Relaxed point defects in SrCeO3 (Pnma)

Each is one defect in a periodic cell, named by the atoms that it adds and removes. Nearby atoms may have rearranged, and its site needn't be the most stable one. Unless it was free, the lattice is the bulk crystal's, which may come from another functional.

One O vacancy (Ce16O47Sr16, charge +2), loosely relaxed in r2SCAN:
79
Lattice="0 0 12.0168 -6.172 -8.5992 6.0084 6.172 -8.5992 6.0084" pbc="T T T"
Sr -0.295 -2.124 3.108
O 1.266 -3.769 4.218
O -1.825 -3.765 4.812
O -0.286 -6.45 5.362
Ce 6.17 -8.6 6.022
Ce -0.004 -4.299 6.002
Sr -2.805 -6.447 6.083
Sr 3.364 -6.448 6.088
O 0.295 -2.146 6.638
O 1.806 -8.094 7.228
O 1.805 -4.802 7.229
O -4.369 -7.987 7.365
O 4.872 -8.094 7.763
O -1.329 -8.028 7.806
O -1.325 -4.869 7.805
O -2.774 -10.774 8.276
O 3.362 -10.745 8.393
Ce -3.073 -8.763 8.945
Sr 0.317 -6.45 8.901
Ce 3.066 -8.593 9.005
Ce 3.069 -4.307 9.006
Ce 3.097 -12.88 9.052
Sr -0.246 -10.807 9.095
Sr -0.25 -2.092 9.093
O 2.827 -6.45 9.661
O 1.246 -9.113 10.235
O -4.872 -8.984 10.203
O 1.245 -3.788 10.233
O 1.281 -12.4 10.282
O -1.855 -9.116 10.748
O -1.851 -3.785 10.746
O -1.81 -12.394 10.773
O 4.367 -9.048 10.774
O -0.395 -6.45 11.314
O -0.256 -15.049 11.397
Sr 2.789 -10.662 11.867
Ce 0.001 -12.901 12.034
Sr -3.357 -10.767 11.962
Ce -6.157 -8.589 12.037
Ce -0.012 -8.597 12.001
Ce -0.012 -4.302 12.001
Sr 3.407 -6.448 12.103
Sr -2.748 -6.451 12.342
O 0.277 -10.755 12.679
O 0.276 -2.145 12.679
O 1.822 -8.09 13.21
O 1.821 -4.809 13.21
O -4.336 -8.114 13.276
O 1.803 -13.515 13.377
O -1.3 -13.407 13.77
O -1.281 -8.072 13.778
O 4.923 -8.086 13.806
O -1.282 -4.829 13.776
O 3.397 -10.724 14.283
O -2.808 -10.754 14.404
Sr 0.148 -15.048 14.904
Sr 0.282 -6.449 14.938
Ce 3.101 -12.733 14.951
Ce 3.083 -8.573 15.016
Ce 3.081 -4.331 15.017
Sr -0.293 -10.779 15.125
Ce -3.077 -8.619 15.06
O -3.332 -6.45 15.629
O 2.785 -6.452 15.676
O 1.306 -12.509 16.214
O 1.264 -9.127 16.234
O -4.892 -9.102 16.291
O -1.804 -12.449 16.783
O -1.828 -9.131 16.833
O 4.36 -9.105 16.781
O -0.198 -15.049 17.373
Sr -3.384 -10.84 17.875
Ce 0.017 -12.909 18.041
Sr 2.817 -10.734 17.965
Ce -0.003 -8.6 18.021
O 0.298 -10.753 18.656
O 1.836 -13.385 19.285
O -1.246 -13.41 19.815
Sr 0.294 -15.05 20.965

One O vacancy (Ce16O47Sr16, charge +1, atomic moments summing to 0.6 μB), loosely relaxed in r2SCAN:
79
Lattice="0 0 12.0168 -6.172 -8.5992 6.0084 6.172 -8.5992 6.0084" pbc="T T T"
Ce -0.001 -0.003 0.008
Ce -3.077 -4.295 3.029
Sr -0.298 -2.126 3.108
O 1.264 -3.768 4.216
O -1.823 -3.763 4.794
O -0.277 -6.454 5.341
Ce -0.004 -4.304 6
Sr -2.794 -6.451 6.102
Sr 3.373 -6.453 6.091
O 0.293 -2.147 6.648
O 1.819 -8.098 7.221
O 1.821 -4.806 7.222
O -4.381 -8.01 7.298
O 4.885 -8.094 7.777
O -1.287 -8.039 7.779
O -1.284 -4.861 7.781
O -2.783 -10.767 8.299
O 3.363 -10.75 8.379
Sr 0.304 -6.45 8.907
Ce -3.076 -8.718 8.959
Ce 3.068 -8.598 9.006
Ce 3.073 -4.313 9.008
Sr -0.261 -10.8 9.095
Sr -0.27 -2.118 9.096
O 2.809 -6.457 9.661
O 1.252 -9.129 10.232
O -4.916 -9.005 10.217
O 1.251 -3.786 10.229
O 1.273 -12.403 10.263
O -1.82 -12.395 10.781
O -1.839 -9.116 10.792
O 4.346 -9.065 10.787
O -1.837 -3.795 10.788
O -0.338 -6.455 11.338
O -0.277 -15.055 11.374
Sr 2.786 -10.692 11.883
Ce 0.002 -12.91 12.03
Sr -3.367 -10.765 11.951
Ce -6.165 -8.592 12.032
Ce -0.006 -8.606 12.007
Ce -0.008 -4.301 12.005
Sr 3.393 -6.452 12.095
Sr -2.752 -6.456 12.258
O 0.279 -10.761 12.685
O 0.278 -2.149 12.684
O 1.83 -8.095 13.218
O 1.83 -4.809 13.219
O 1.791 -13.504 13.315
O -4.334 -8.102 13.263
O -1.286 -13.421 13.785
O -1.28 -8.074 13.782
O 4.923 -8.087 13.811
O -1.281 -4.843 13.78
O 3.387 -10.738 14.305
O -2.807 -10.758 14.389
Sr 0.213 -15.057 14.905
Sr 0.289 -6.457 14.925
Ce 3.097 -12.783 14.966
Ce -3.079 -8.615 15.049
Ce 3.084 -8.589 15.016
Ce 3.08 -4.323 15.019
Sr -0.296 -10.779 15.13
O -3.343 -6.456 15.657
O 2.789 -6.456 15.677
O 1.267 -12.484 16.232
O 1.262 -9.128 16.232
O -4.901 -9.113 16.269
O -1.825 -12.44 16.796
O -1.824 -9.142 16.816
O 4.348 -9.109 16.79
O -0.244 -15.052 17.369
Sr -3.388 -10.819 17.89
Ce 0.008 -12.912 18.037
Sr 2.809 -10.745 17.955
Ce -0.003 -8.604 18.019
O 0.296 -10.757 18.667
O 1.837 -13.409 19.273
O -1.245 -13.408 19.825
Sr 0.301 -15.05 20.955

One O vacancy (Ce16O47Sr16, charge +2), loosely relaxed in HSE06:
79
Lattice="0 0 12.0168 -6.172 -8.5992 6.0084 6.172 -8.5992 6.0084" pbc="T T T"
Ce -3.077 -4.286 3.041
Sr -0.283 -2.123 3.104
O 1.275 -3.787 4.232
O -1.811 -3.779 4.794
O -0.264 -6.45 5.386
Ce 6.169 -8.601 6.021
Ce -0.003 -4.295 6.002
Sr -2.812 -6.449 6.095
Sr 3.349 -6.448 6.097
O 0.282 -2.141 6.615
O 1.788 -8.112 7.243
O 1.79 -4.785 7.243
O -4.374 -8.004 7.382
O 4.861 -8.112 7.743
O -1.341 -8.046 7.795
O -1.341 -4.848 7.792
O -2.79 -10.793 8.284
O 3.344 -10.744 8.419
Ce -3.07 -8.809 8.929
Sr 0.295 -6.446 8.903
Ce 3.068 -8.588 9.005
Ce 3.069 -4.312 9.005
Sr -0.226 -10.82 9.088
Sr -0.228 -2.088 9.089
O 2.833 -6.45 9.631
O -4.851 -8.963 10.217
O 1.295 -12.413 10.3
O 1.256 -9.1 10.252
O 1.258 -3.801 10.252
O -1.843 -9.094 10.733
O -1.846 -3.808 10.734
O -1.801 -12.408 10.757
O 4.378 -9.036 10.758
O -0.369 -6.451 11.347
O -0.243 -15.052 11.414
Sr 2.803 -10.653 11.863
Ce -0.002 -12.902 12.026
Sr -3.343 -10.764 11.961
Ce -6.158 -8.586 12.029
Ce -0.009 -8.596 12.008
Ce -0.01 -4.304 12.007
Sr 3.388 -6.452 12.084
Sr -2.75 -6.451 12.374
O 0.259 -10.759 12.658
O 0.257 -2.143 12.654
O 1.812 -8.103 13.229
O 1.812 -4.8 13.228
O -4.354 -8.126 13.293
O 1.795 -13.498 13.396
O -1.308 -13.386 13.752
O -1.289 -8.093 13.766
O 4.913 -8.095 13.788
O -1.288 -4.809 13.766
O 3.379 -10.708 14.295
O -2.83 -10.755 14.425
Sr 0.114 -15.051 14.901
Ce 3.102 -12.697 14.94
Sr 0.262 -6.452 14.941
Ce 3.082 -8.56 15.017
Ce 3.081 -4.336 15.02
Sr -0.286 -10.771 15.124
Ce -3.076 -8.613 15.06
O -3.314 -6.45 15.619
O 2.799 -6.45 15.663
O 1.321 -12.525 16.229
O 1.278 -9.112 16.25
O -4.882 -9.086 16.304
O -1.793 -12.462 16.767
O -1.814 -9.116 16.814
O 4.371 -9.092 16.762
O -0.185 -15.047 17.39
Sr -3.369 -10.843 17.872
Ce 0.013 -12.91 18.044
Sr 2.832 -10.738 17.975
Ce -0.005 -8.604 18.019
O 0.284 -10.755 18.632
O 1.822 -13.373 19.299
O -1.263 -13.405 19.797
Sr 0.287 -15.045 20.967

One O vacancy (Ce16O47Sr16, charge +1, atomic moments summing to 0.6 μB), loosely relaxed in HSE06:
79
Lattice="0 0 12.0168 -6.172 -8.5992 6.0084 6.172 -8.5992 6.0084" pbc="T T T"
Ce 0 -0.001 0.006
Ce -3.076 -4.295 3.031
Sr -0.288 -2.125 3.103
O 1.278 -3.785 4.229
O -1.81 -3.785 4.783
O -0.258 -6.453 5.366
Ce -0.001 -4.301 6.001
Sr -2.809 -6.455 6.106
Sr 3.353 -6.456 6.097
O 0.279 -2.144 6.621
O 1.801 -8.113 7.239
O 1.804 -4.791 7.237
O -4.389 -8.033 7.316
O -1.3 -8.064 7.767
O 4.875 -8.113 7.759
O -1.293 -4.836 7.764
O -2.795 -10.78 8.312
O 3.349 -10.753 8.401
Ce -3.073 -8.755 8.943
Sr 0.28 -6.451 8.915
Ce 3.069 -8.6 9.005
Ce 3.071 -4.31 9.005
Sr -0.236 -10.806 9.092
Sr -0.237 -2.11 9.09
O 2.819 -6.455 9.635
O 1.259 -9.111 10.247
O -4.895 -8.991 10.226
O 1.259 -3.803 10.245
O 1.283 -12.421 10.278
O -1.811 -12.41 10.763
O -1.834 -9.093 10.775
O 4.36 -9.051 10.771
O -1.827 -3.812 10.777
O -0.271 -15.055 11.393
O -0.316 -6.456 11.372
Sr 2.8 -10.687 11.872
Ce 0 -12.91 12.028
Sr -3.348 -10.764 11.963
Ce -6.159 -8.587 12.025
Ce -0.011 -8.608 12.006
Ce -0.01 -4.302 12.007
Sr 3.371 -6.453 12.086
Sr -2.755 -6.454 12.289
O 0.265 -10.763 12.658
O 0.265 -2.147 12.659
O 1.816 -8.112 13.238
O 1.818 -4.796 13.239
O 1.778 -13.485 13.326
O -4.345 -8.117 13.28
O -1.298 -13.401 13.768
O -1.284 -8.093 13.774
O 4.909 -8.101 13.794
O -1.284 -4.822 13.774
O 3.376 -10.724 14.32
O -2.821 -10.757 14.411
Sr 0.176 -15.058 14.91
Sr 0.269 -6.459 14.934
Ce 3.097 -12.748 14.952
Ce -3.079 -8.615 15.049
Ce 3.083 -8.575 15.021
Ce 3.084 -4.333 15.021
Sr -0.285 -10.776 15.12
O -3.327 -6.455 15.643
O 2.8 -6.453 15.662
O 1.278 -12.499 16.242
O 1.274 -9.113 16.244
O -4.89 -9.094 16.285
O -1.812 -12.454 16.779
O -1.812 -9.122 16.802
O 4.359 -9.096 16.771
O -0.236 -15.051 17.395
Sr -3.373 -10.823 17.88
Ce 0.013 -12.916 18.031
Sr 2.822 -10.745 17.966
Ce -0.002 -8.604 18.019
O 0.278 -10.76 18.641
O 1.825 -13.391 19.291
O -1.257 -13.396 19.807
Sr 0.289 -15.053 20.959

La in place of one Sr atom (Ce16LaO48Sr15, charge +1), loosely relaxed in r2SCAN:
80
Lattice="0 0 12.0168 -6.172 -8.5992 6.0084 6.172 -8.5992 6.0084" pbc="T T T"
Sr -0.288 -2.151 3.08
O 1.253 -3.792 4.212
O -1.844 -3.801 4.8
O -0.272 -6.45 5.357
Ce 0.001 -4.301 5.999
Ce -0.001 -0.007 6.008
Sr -2.795 -6.447 6.091
Sr 3.371 -6.449 6.062
O 0.282 -2.149 6.646
O 1.859 -8.113 7.209
O 1.859 -4.787 7.211
O -4.407 -8.003 7.299
O -1.258 -8.091 7.792
O -1.259 -4.811 7.795
O 4.99 -8.035 7.862
O -2.803 -10.753 8.352
O 3.379 -10.733 8.363
Sr 0.301 -6.452 8.92
Ce -3.071 -8.615 9.012
Ce 3.085 -8.595 9.013
Ce -3.065 -4.283 9.013
Ce 3.081 -4.302 9.013
Sr -0.281 -10.754 9.089
Sr -0.282 -2.144 9.089
O -3.441 -6.446 9.665
O 2.807 -6.447 9.654
O 1.258 -12.401 10.232
O 1.244 -9.094 10.217
O -4.963 -9.04 10.186
O 1.245 -3.799 10.217
O -1.845 -12.422 10.815
O -1.848 -9.109 10.807
O 4.319 -9.079 10.813
O -1.847 -3.789 10.804
O -0.279 -15.047 11.382
O -0.294 -6.449 11.354
Sr -3.378 -10.768 11.945
Sr 2.795 -10.722 11.921
Ce -0.001 -12.891 12.005
Ce -0.003 -8.595 12.013
Ce -0.003 -4.303 12.01
Ce -0.002 -0.003 12.012
Sr -2.8 -6.45 12.1
Sr 3.38 -6.453 12.094
O 0.284 -10.76 12.659
O 0.282 -2.138 12.657
O -4.343 -8.097 13.229
O 1.836 -8.102 13.22
O 1.836 -4.799 13.218
O 1.768 -13.485 13.308
O -1.25 -8.099 13.802
O 4.924 -8.081 13.788
O -1.248 -4.796 13.803
O -1.182 -13.448 13.868
O -2.794 -10.763 14.374
O 3.37 -10.748 14.363
La 0.321 -15.039 14.926
Sr 0.289 -6.449 14.93
Ce -3.079 -8.598 15.018
Ce 3.082 -8.597 15.013
Ce -3.078 -4.3 15.018
Ce 3.083 -4.304 15.011
Sr -0.289 -10.754 15.097
O 2.798 -6.451 15.654
O -3.355 -6.449 15.663
O 1.21 -12.467 16.191
O -4.918 -9.091 16.243
O 1.252 -9.113 16.229
O -1.847 -12.414 16.815
O -1.846 -9.099 16.818
O 4.326 -9.076 16.83
O -0.26 -15.047 17.245
Sr -3.379 -10.779 17.926
Ce -0.003 -12.892 18.03
Sr 2.793 -10.737 17.95
Ce 0.001 -8.599 18.015
O 0.284 -10.75 18.662
O 1.831 -13.4 19.236
O -1.25 -13.426 19.796
Sr 0.301 -15.051 20.957

La in place of one Sr atom (Ce16LaO48Sr15, atomic moments summing to 0.9 μB), loosely relaxed in r2SCAN:
80
Lattice="0 0 12.0168 -6.172 -8.5992 6.0084 6.172 -8.5992 6.0084" pbc="T T T"
Ce -3.078 -4.296 3.003
Sr -0.302 -2.146 3.081
O 1.245 -3.784 4.201
O -1.847 -3.794 4.807
O -0.276 -6.446 5.344
Ce 0.001 -4.304 5.993
Ce -0.005 -0.012 6.012
Sr 3.373 -6.451 6.064
Sr -2.787 -6.446 6.086
O 0.287 -2.158 6.655
O 1.863 -8.105 7.197
O 1.858 -4.792 7.198
O -4.399 -7.998 7.29
O -1.247 -8.081 7.791
O -1.241 -4.817 7.794
O 4.991 -8.04 7.863
O -2.793 -10.769 8.339
O 3.383 -10.739 8.355
Sr 0.312 -6.457 8.922
Ce -3.062 -8.623 9.015
Ce 3.08 -8.595 9.015
Ce -3.062 -4.274 9.015
Ce 3.08 -4.306 9.017
Sr -0.282 -10.754 9.085
Sr -0.286 -2.137 9.09
O -3.44 -6.446 9.677
O 2.795 -6.448 9.669
O 1.254 -12.394 10.219
O 1.235 -9.104 10.213
O -4.972 -9.046 10.182
O 1.232 -3.795 10.214
O -1.857 -12.42 10.815
O -1.848 -9.126 10.824
O 4.315 -9.084 10.823
O -1.846 -3.773 10.821
O -0.302 -6.444 11.348
O -0.29 -15.046 11.363
Sr -3.388 -10.775 11.944
Sr 2.791 -10.716 11.91
Ce 0.002 -12.893 12.007
Ce 0 -8.596 12.01
Ce -0.005 -4.3 12.014
Ce -0.003 -0.006 12.003
Sr -2.796 -6.446 12.109
Sr 3.383 -6.45 12.095
O 0.294 -10.754 12.673
O 0.291 -2.147 12.672
O -4.338 -8.092 13.226
O 1.843 -8.093 13.219
O 1.839 -4.804 13.214
O 1.778 -13.495 13.301
O -1.243 -8.09 13.809
O 4.922 -8.069 13.798
O -1.242 -4.801 13.811
O -1.183 -13.452 13.872
O 3.379 -10.733 14.346
O -2.788 -10.763 14.364
La 0.325 -15.044 14.919
Sr 0.298 -6.443 14.929
Ce -3.078 -8.6 15.021
Ce 3.083 -8.595 15.013
Ce 3.08 -4.307 15.011
Sr -0.294 -10.76 15.103
O 2.792 -6.45 15.662
O -3.36 -6.446 15.669
O 1.205 -12.458 16.19
O -4.917 -9.103 16.229
O 1.25 -9.116 16.217
O -1.857 -12.409 16.829
O -1.849 -9.104 16.827
O 4.311 -9.081 16.827
O -0.265 -15.049 17.246
Sr -3.385 -10.782 17.924
Ce -0.004 -12.888 18.027
Sr 2.787 -10.726 17.956
Ce 0.007 -8.598 18.015
O 0.291 -10.75 18.672
O 1.834 -13.404 19.236
O -1.249 -13.433 19.806
Sr 0.307 -15.053 20.954

La in place of one Sr atom (Ce16LaO48Sr15, charge +1), relaxed in HSE06:
80
Lattice="0 0 12.0168 -6.172 -8.5992 6.0084 6.172 -8.5992 6.0084" pbc="T T T"
Sr -0.272 -2.144 3.075
O 1.261 -3.807 4.226
O -1.831 -3.818 4.785
O -0.255 -6.449 5.383
Ce 0.001 -4.301 6
Ce -0.003 -0.008 6.007
Sr -2.809 -6.451 6.088
Sr 3.357 -6.45 6.065
O 0.269 -2.147 6.619
O 1.845 -8.129 7.226
O 1.847 -4.77 7.224
O -4.414 -8.025 7.314
O -1.271 -8.11 7.78
O -1.272 -4.794 7.779
O 4.989 -8.047 7.851
O -2.82 -10.752 8.378
O 3.367 -10.731 8.387
Sr 0.282 -6.451 8.928
Ce -3.067 -8.618 9.013
Ce 3.085 -8.592 9.017
Ce -3.066 -4.282 9.013
Ce 3.083 -4.305 9.016
Sr -0.265 -10.75 9.084
Sr -0.263 -2.143 9.083
O -3.424 -6.452 9.637
O 2.816 -6.448 9.634
O 1.265 -12.417 10.247
O 1.251 -9.078 10.232
O -4.947 -9.023 10.2
O 1.256 -3.813 10.235
O -1.835 -12.438 10.801
O -1.841 -9.093 10.79
O 4.331 -9.067 10.801
O -1.838 -3.804 10.79
O -0.263 -15.048 11.4
O -0.283 -6.449 11.381
Sr -3.363 -10.768 11.948
Sr 2.81 -10.721 11.922
Ce -0.001 -12.894 12.004
Ce -0.006 -8.596 12.013
Ce -0.004 -4.302 12.011
Ce -0.001 -0.004 12.007
Sr 3.364 -6.45 12.088
Sr -2.823 -6.449 12.1
O 0.267 -10.763 12.632
O 0.269 -2.135 12.636
O -4.36 -8.116 13.245
O 1.824 -8.12 13.235
O 1.825 -4.777 13.236
O 1.758 -13.475 13.32
O -1.263 -8.117 13.788
O 4.912 -8.095 13.773
O -1.259 -4.777 13.79
O -1.181 -13.446 13.86
O -2.807 -10.764 14.394
O 3.353 -10.747 14.387
La 0.328 -15.048 14.92
Sr 0.27 -6.45 14.935
Ce -3.08 -8.599 15.019
Ce 3.079 -8.595 15.014
Ce -3.08 -4.3 15.019
Ce 3.082 -4.304 15.012
Sr -0.273 -10.758 15.091
O -3.343 -6.449 15.641
O 2.812 -6.449 15.633
O 1.22 -12.485 16.205
O 1.262 -9.094 16.244
O -4.908 -9.074 16.256
O -1.839 -12.426 16.807
O -1.833 -9.081 16.803
O 4.337 -9.056 16.813
O -0.238 -15.049 17.254
Sr -3.361 -10.775 17.93
Ce -0.002 -12.892 18.024
Sr 2.809 -10.73 17.957
Ce 0 -8.599 18.014
O 0.267 -10.752 18.639
O 1.814 -13.38 19.253
O -1.259 -13.406 19.779
Sr 0.285 -15.051 20.958

One interstitial H atom (Ce16HO48Sr16, charge +1), loosely relaxed in r2SCAN:
81
Lattice="0 0 12.0168 -6.172 -8.5992 6.0084 6.172 -8.5992 6.0084" pbc="T T T"
Ce -3.074 -4.287 3.022
Sr -0.28 -2.214 3.084
O 1.249 -3.884 4.216
O -1.836 -3.772 4.81
O -0.314 -6.455 5.376
Ce -0.022 -8.597 6.021
Ce -0.021 -4.314 6.024
Sr -2.824 -6.457 6.097
Sr 3.368 -6.452 6.067
O 0.283 -2.171 6.666
O 1.803 -8.086 7.233
O 1.799 -4.828 7.237
O -4.386 -8.054 7.311
O 4.847 -8.109 7.696
O -1.324 -8.05 7.822
O -1.324 -4.856 7.826
O -2.797 -10.761 8.325
O 3.376 -10.751 8.371
Sr 0.323 -6.453 8.908
Ce -3.106 -8.669 9.025
Ce 3.084 -8.606 8.998
Ce 3.083 -4.302 8.996
Sr -0.287 -10.755 9.098
Sr -0.291 -2.158 9.1
O 2.861 -6.455 9.648
O -3.693 -6.454 10.012
O 1.275 -12.38 10.238
O 1.264 -9.108 10.222
O 1.262 -3.802 10.223
O -4.854 -9.256 10.252
H -4.503 -6.457 10.587
O -1.803 -12.4 10.745
O -1.811 -9.158 10.765
O 4.382 -9.059 10.771
O -1.816 -3.764 10.773
O -0.303 -6.456 11.338
O -0.232 -15.055 11.382
Sr -3.364 -10.799 11.931
Sr 2.809 -10.689 11.917
Ce 0.01 -12.883 11.992
Ce -6.126 -8.626 12.003
Ce 0.014 -8.602 12.003
Ce 0.012 -4.308 12.003
Ce 0.009 -0.029 11.987
Sr 3.449 -6.456 12.08
Sr -2.681 -6.446 12.321
O 0.294 -10.747 12.662
O 0.297 -2.164 12.662
O -4.317 -8.117 13.247
O 1.875 -8.108 13.177
O 1.87 -4.808 13.181
O 1.787 -13.459 13.322
O -1.328 -13.404 13.703
O 4.936 -8.072 13.745
O -1.226 -8.108 13.814
O -1.222 -4.803 13.818
O 3.375 -10.748 14.338
O -2.797 -10.756 14.377
Sr 0.152 -15.052 14.744
Ce 3.064 -12.838 15.037
Ce -3.077 -8.622 15.039
Ce 3.098 -8.598 14.986
Sr 0.32 -6.46 14.971
Sr -0.28 -10.692 15.102
O -3.345 -6.453 15.64
O 2.851 -6.457 15.631
O -4.901 -9.128 16.241
O 1.243 -9.016 16.225
O 1.316 -12.248 16.258
O -1.789 -12.449 16.776
O -1.838 -9.133 16.825
O 4.36 -9.112 16.758
O -0.006 -15.057 17.255
Sr -3.361 -10.816 17.918
Sr 2.806 -10.722 17.943
Ce 0.048 -12.883 18.004
O 0.279 -10.739 18.679
O 1.854 -13.381 19.257
O -1.234 -13.441 19.748
Sr 0.305 -15.056 20.937
Ce -3.072 -12.916 20.995

One interstitial H atom (Ce16HO48Sr16, charge -1), loosely relaxed in r2SCAN:
81
Lattice="0 0 12.0168 -6.172 -8.5992 6.0084 6.172 -8.5992 6.0084" pbc="T T T"
Sr -0.265 -2.127 3.083
O 1.214 -3.826 4.199
O -1.876 -3.854 4.816
O -0.4 -6.503 5.425
Sr -2.967 -6.293 6.002
Ce -0.015 -4.317 6.011
Ce -0.138 -8.622 6.099
Sr 3.381 -6.493 6.085
H -2.385 -8.588 6.637
O 0.268 -2.174 6.648
O 1.9 -8.19 7.16
O 1.812 -4.867 7.208
O -4.556 -7.837 7.352
O 4.886 -8.061 7.78
O -1.256 -4.79 7.804
O 3.388 -10.76 8.327
O -0.823 -8.318 8.256
O -2.811 -10.735 8.367
Ce -2.982 -8.548 8.885
Ce 3.08 -8.605 8.989
Sr 0.349 -6.351 8.966
Sr -0.277 -10.692 9.129
Sr -0.288 -2.087 9.098
O -3.289 -6.423 9.621
O 2.824 -6.439 9.651
O 1.27 -12.414 10.22
O -4.871 -9.086 10.217
O 1.246 -3.782 10.188
O 1.364 -9.161 10.322
O -1.846 -12.351 10.773
O 4.383 -9.149 10.752
O -1.814 -3.711 10.808
O -1.868 -9.039 10.852
O -0.255 -15.012 11.318
O -0.257 -6.39 11.368
Sr -3.404 -10.695 11.847
Sr 2.783 -10.755 11.931
Ce 0.023 -17.161 12.039
Ce -0.032 -12.87 11.993
Ce -6.16 -8.614 11.979
Ce -0.003 -8.57 11.989
Ce 0.013 -4.253 12.02
Sr -2.78 -6.497 12.064
Sr 3.383 -6.443 12.089
O 0.255 -10.724 12.629
O 0.358 -2.113 12.687
O 1.816 -13.26 13.243
O -4.336 -8.128 13.215
O 1.862 -4.782 13.201
O 1.812 -8.058 13.256
O -1.261 -8.017 13.742
O -1.262 -13.426 13.773
O 4.928 -8.124 13.791
O -1.208 -4.775 13.823
O -2.809 -10.783 14.266
O 3.355 -10.726 14.38
Sr 0.294 -15.032 14.946
Ce -3.077 -12.885 14.979
Ce 3.106 -12.865 15.04
Ce -3.037 -8.634 14.975
Ce 3.068 -8.576 15.03
Sr 0.271 -6.463 14.979
Ce -3.077 -4.291 14.977
Sr -0.222 -10.757 15.084
O -3.344 -6.448 15.608
O 2.788 -6.423 15.676
O 1.268 -12.397 16.262
O -4.837 -9.093 16.283
O 1.289 -9.085 16.285
O -1.645 -9.315 16.5
O -1.829 -12.449 16.786
O 4.37 -9.059 16.799
O -0.273 -15.058 17.382
Sr -3.308 -10.743 17.893
Sr 2.744 -10.646 17.922
Ce 0 -12.911 18.029
O 0.228 -10.767 18.689
O 1.834 -13.442 19.223
O -1.263 -13.444 19.8
Sr 0.32 -15.071 20.909
Ce -3.089 -12.89 21.011

One interstitial H atom (Ce16HO48Sr16, atomic moments summing to 0.9 μB), loosely relaxed in r2SCAN:
81
Lattice="0 0 12.0168 -6.172 -8.5992 6.0084 6.172 -8.5992 6.0084" pbc="T T T"
Ce -3.075 -4.287 3.022
Sr -0.283 -2.21 3.087
O 1.24 -3.884 4.204
O -1.834 -3.766 4.81
O -0.314 -6.453 5.362
Ce -0.018 -8.596 6.021
Ce -0.018 -4.315 6.024
Sr -2.816 -6.461 6.099
Sr 3.373 -6.457 6.063
O 0.288 -2.174 6.67
O 1.812 -8.079 7.23
O 1.81 -4.835 7.229
O -4.392 -8.048 7.29
O 4.846 -8.106 7.7
O -1.303 -8.047 7.816
O -1.292 -4.863 7.813
O -2.794 -10.776 8.317
O 3.386 -10.751 8.361
Sr 0.327 -6.456 8.909
Ce -3.106 -8.666 9.028
Ce 3.083 -8.608 8.998
Ce 3.082 -4.302 8.997
Sr -0.302 -10.748 9.099
Sr -0.288 -2.157 9.095
O 2.855 -6.456 9.657
O -3.706 -6.455 10.03
O 1.272 -12.367 10.217
O 1.259 -9.111 10.215
O 1.261 -3.797 10.217
O -4.872 -9.267 10.259
H -4.521 -6.454 10.597
O -1.823 -12.397 10.746
O -1.807 -9.165 10.792
O 4.374 -9.062 10.773
O -1.803 -3.74 10.798
O -0.303 -6.457 11.334
O -0.248 -15.069 11.36
Sr -3.373 -10.794 11.93
Sr 2.808 -10.687 11.91
Ce 0.01 -12.887 11.99
Ce -6.127 -8.626 12.001
Ce 0.015 -8.603 12.006
Ce 0.012 -4.307 12.001
Ce 0.007 -0.029 11.987
Sr 3.46 -6.458 12.079
Sr -2.672 -6.451 12.322
O 0.305 -10.738 12.674
O 0.305 -2.164 12.673
O -4.311 -8.114 13.246
O 1.882 -8.096 13.174
O 1.877 -4.815 13.175
O 1.785 -13.479 13.301
O -1.334 -13.42 13.718
O -1.219 -8.099 13.827
O 4.938 -8.063 13.751
O -1.215 -4.811 13.826
O 3.388 -10.721 14.321
O -2.792 -10.757 14.369
Sr 0.159 -15.064 14.744
Ce 3.066 -12.828 15.032
Ce -3.076 -8.625 15.038
Ce 3.101 -8.593 14.986
Sr 0.328 -6.458 14.972
Ce 3.099 -4.319 14.986
Sr -0.287 -10.692 15.103
O -3.35 -6.458 15.65
O 2.845 -6.457 15.637
O -4.903 -9.136 16.235
O 1.24 -9.018 16.217
O 1.295 -12.232 16.271
O -1.805 -12.444 16.785
O -1.843 -9.143 16.83
O 4.357 -9.116 16.76
O -0.021 -15.057 17.253
Sr -3.369 -10.818 17.922
Sr 2.802 -10.713 17.946
Ce 0.045 -12.882 18.009
O 0.286 -10.734 18.694
O 1.862 -13.394 19.255
O -1.238 -13.451 19.759
Sr 0.31 -15.058 20.928
